Relaxed surfaces of YScSe3 (Pnma)

Miller indices refer to the conventional cell with roughly a = 7.3 Å, b = 9.9 Å, c = 6.6 Å. A slab's termination, or an adsorbate's site, needn't be the most stable one. Unless it was free, the lattice is the bulk crystal's, which may come from another functional.

A (101) slab (12 Sc, 36 Se and 12 Y atoms), relaxed in r2SCAN:
60
Lattice="9.8981 0 0 0 9.9659 0 0 0 30.173" pbc="T T F"
Se 8.446 0.737 7.659
Se 8.446 4.246 7.659
Y 6.329 2.491 8.417
Se 3.307 2.491 8.791
Y 0.343 2.491 8.869
Se 5.586 5.565 9.396
Se 5.586 9.383 9.396
Se 9.046 7.474 9.649
Sc 8.102 5.117 10.08
Sc 8.102 9.832 10.08
Sc 3.282 0.086 10.256
Sc 3.282 4.897 10.256
Se 7.495 2.491 10.828
Se 0.767 0.585 10.945
Se 0.767 4.398 10.945
Se 2.775 7.474 10.9
Y 5.557 7.474 11.759
Y 0.139 7.474 12.256
Se 4.121 0.764 12.591
Se 4.121 4.219 12.591
Se 7.619 5.676 12.681
Se 7.619 9.273 12.681
Y 1.671 2.491 12.999
Y 6.315 2.491 13.424
Se 9.019 2.491 14.191
Se 1.153 5.692 14.359
Se 1.153 9.257 14.359
Se 4.542 7.474 14.518
Sc 3.639 0 15.086
Sc 8.588 0 15.086
Sc 3.639 4.983 15.086
Sc 8.588 4.983 15.086
Se 2.736 2.491 15.655
Se 6.124 0.709 15.814
Se 6.124 4.274 15.814
Se 8.157 7.474 15.982
Y 0.962 7.474 16.749
Y 5.606 7.474 17.174
Se 9.557 0.693 17.492
Se 9.557 4.29 17.492
Se 3.157 5.747 17.582
Se 3.157 9.202 17.582
Y 7.139 2.491 17.917
Y 1.721 2.491 18.414
Se 6.511 5.568 19.228
Se 6.511 9.381 19.228
Se 4.502 2.491 19.273
Se 9.68 7.474 19.345
Sc 3.996 5.069 19.917
Sc 3.996 9.88 19.917
Sc 9.073 0.134 20.093
Sc 9.073 4.849 20.093
Se 8.13 2.491 20.524
Se 1.691 0.582 20.777
Se 1.691 4.401 20.777
Y 6.935 7.474 21.304
Se 3.971 7.474 21.382
Y 0.949 7.474 21.756
Se 8.729 5.72 22.514
Se 8.729 9.229 22.514

A (121) slab (12 Sc, 36 Se and 12 Y atoms), relaxed in r2SCAN:
60
Lattice="9.8981 0 0 -0.9313 14.0152 0 0 0 25.0981" pbc="T T F"
Se 0.752 13.702 7.596
Se 6.978 4.48 7.722
Se 1.965 6.309 7.907
Se 4.849 8.493 7.855
Se 7.328 11.34 7.928
Se 5.258 0.893 8.586
Y 4.702 5.846 8.856
Sc 2.626 1.498 8.988
Sc 7.457 2.261 8.994
Se 0.163 2.874 9.01
Y 9.333 5.676 8.97
Sc 2.489 8.641 8.999
Sc 7.037 9.136 9.171
Y -0.206 12.038 9.462
Se -0.154 8.83 9.632
Y 5.252 12.462 9.559
Se 2.621 11.217 10.018
Se 6.853 6.75 10.446
Se 7.665 13.878 10.366
Se 3.55 3.796 10.468
Se 3.317 7.587 11.242
Se 6.115 10.317 11.244
Se 2.272 0.553 11.371
Se 7.131 2.954 11.471
Se 0.233 5.395 11.618
Y 0.002 2.329 11.894
Y 4.587 2.12 12.549
Sc 2.707 5.354 12.549
Sc 7.656 5.354 12.549
Y 0.827 8.589 12.549
Sc 2.242 12.362 12.549
Sc 7.191 12.362 12.549
Se 4.695 13.439 12.544
Se -0.212 11.285 12.555
Y 5.412 8.38 13.204
Se 5.182 5.313 13.48
Se 8.182 7.755 13.627
Se 3.143 10.156 13.727
Se 9.198 0.392 13.855
Se 2.098 3.122 13.857
Se 1.865 6.912 14.631
Se 8.46 3.958 14.652
Se 6.717 10.846 14.732
Se 1.863 13.507 15.08
Se 5.569 1.879 15.466
Y -0.769 12.262 15.539
Y 4.69 12.686 15.636
Sc 8.276 1.573 15.927
Sc 2.925 2.068 16.099
Y 5.98 5.033 16.128
Se 5.251 7.835 16.088
Sc 7.856 8.448 16.104
Sc 2.788 9.211 16.111
Y 0.712 4.863 16.242
Se 0.157 9.816 16.512
Se 0.566 2.216 17.243
Se 3.449 4.4 17.191
Se 7.054 13.384 17.17
Se 8.335 6.228 17.376
Se 3.732 11.022 17.503

A (111) slab (12 Sc, 36 Se and 12 Y atoms), relaxed in r2SCAN with the first 22 atoms held:
60
Lattice="9.8981 0 0 4.4834 11.1174 0 0 0 28.6008" pbc="T T F"
Se 5.626 2.143 12.067
Se 12.127 6.093 12.117
Sc 3.173 1.191 12.391
Sc 8.122 1.191 12.391
Se 0.72 0.239 12.715
Se 8.6 7.407 12.664
Se 9.033 3.647 13.046
Se 5.626 5.338 13.646
Y 6.189 8.847 13.771
Y 10.743 8.655 14.16
Se 8.6 10.601 14.243
Se 2.76 3.002 14.35
Sc 3.173 5.658 14.599
Sc 8.122 5.658 14.599
Se 3.586 8.314 14.848
Se 7.644 0.716 14.955
Y 5.501 2.662 15.038
Y 10.055 2.469 15.428
Se 10.618 5.979 15.552
Se 7.212 7.67 16.153
Se 7.644 3.91 16.534
Se 5.626 11.077 16.484
Se 10.228 3.91 7.546
Se 5.369 2.287 7.825
Sc 7.768 3.371 8.138
Sc 2.876 3.504 8.068
Se 12.871 9.73 8.246
Se 3.681 5.798 8.547
Se 10.078 7.358 9.12
Y 6.216 0.042 9.492
Se 7.244 5.223 9.789
Se 8.647 1.724 9.854
Sc 12.487 7.798 10.006
Se 7.869 10.5 9.989
Y 5 10.572 10.03
Sc 7.847 7.823 10.281
Se 2.344 2.889 10.465
Y 10.058 4.8 10.587
Se 5.246 7.984 11.021
Y 4.627 4.754 11.073
Se 11.777 9.837 11.702
Sc 8.21 10.057 16.944
Se 4.126 5.107 16.953
Se 10.702 9.053 17.127
Sc 13.17 10 17.084
Se 4.405 1.522 17.344
Se 10.901 3.277 18.125
Y 11.141 6.328 18.32
Y 5.846 6.429 18.733
Sc 8.362 3.536 18.975
Se 4.46 8.854 19.033
Se 8.237 0.828 19.162
Sc 3.484 3.629 19.201
Y 1.259 0.391 19.286
Se 8.659 6.061 19.529
Se 7.998 9.765 19.467
Y 5.359 0.803 19.757
Se 6.006 3.675 20.063
Se 3.124 5.909 20.273
Se 3.005 1.796 20.994

A (100) slab (8 Sc, 24 Se and 8 Y atoms), relaxed in r2SCAN:
40
Lattice="6.6616 0 0 0 9.9659 0 0 0 28.9515" pbc="T T F"
Se 5.728 5.231 7.808
Se 5.728 9.718 7.808
Se 2.417 7.474 8.319
Y 6.387 2.491 8.739
Se 3.698 2.491 8.973
Sc 3.478 5.198 9.046
Sc 3.478 9.751 9.046
Y 6.533 7.474 9.559
Se 1.223 0.651 10.378
Se 1.223 4.332 10.378
Se 4.507 5.734 11.334
Se 4.507 9.215 11.334
Y 2.989 2.491 11.851
Se 1.021 7.474 12.242
Sc 0.035 5.022 12.634
Sc 0.035 9.927 12.634
Se 5.674 2.491 12.871
Y 3.584 7.474 13.479
Se 2.18 0.715 13.994
Se 2.18 4.268 13.994
Se 5.511 5.698 14.958
Se 5.511 9.251 14.958
Y 0.253 2.491 15.472
Se 2.343 7.474 16.08
Sc 3.366 0.039 16.317
Sc 3.366 4.944 16.317
Se 4.352 2.491 16.71
Y 6.32 7.474 17.1
Se 1.176 0.751 17.617
Se 1.176 4.232 17.617
Se 4.554 5.634 18.573
Se 4.554 9.315 18.573
Y 3.202 2.491 19.392
Sc 0.147 0.215 19.905
Sc 0.147 4.768 19.905
Se 0.367 7.474 19.978
Y 3.056 7.474 20.213
Se 5.748 2.491 20.633
Se 2.398 0.248 21.143
Se 2.398 4.735 21.143
